Relaxed crystal structures

LiAl(CN2)2 (C2/m), relaxed in LDA:
{"group": "C2/m", "cell": {"a": 9.457, "b": 3.05, "c": 5.358, "beta": 105.78}, "sites": [["Al", "2a", 0, 0, 0], ["Li", "2d", 0, 0.5, 0.5], ["C", "4i", 0.2485, 0.5, 0.2277], ["N", "4i", 0.1142, 0.5, 0.2045], ["N", "4i", 0.3777, 0.5, 0.2455]]}

LiAl(CN2)2 (Pnnm), relaxed in LDA:
{"group": "Pnnm", "cell": {"a": 9.099, "b": 5.462, "c": 3.041}, "sites": [["Al", "2b", 0, 0, 0.5], ["Li", "2c", 0, 0.5, 0], ["C", "4g", 0.2507, 0.1703, 0], ["N", "4g", 0.1163, 0.1377, 0], ["N", "4g", 0.3819, 0.1994, 0]]}
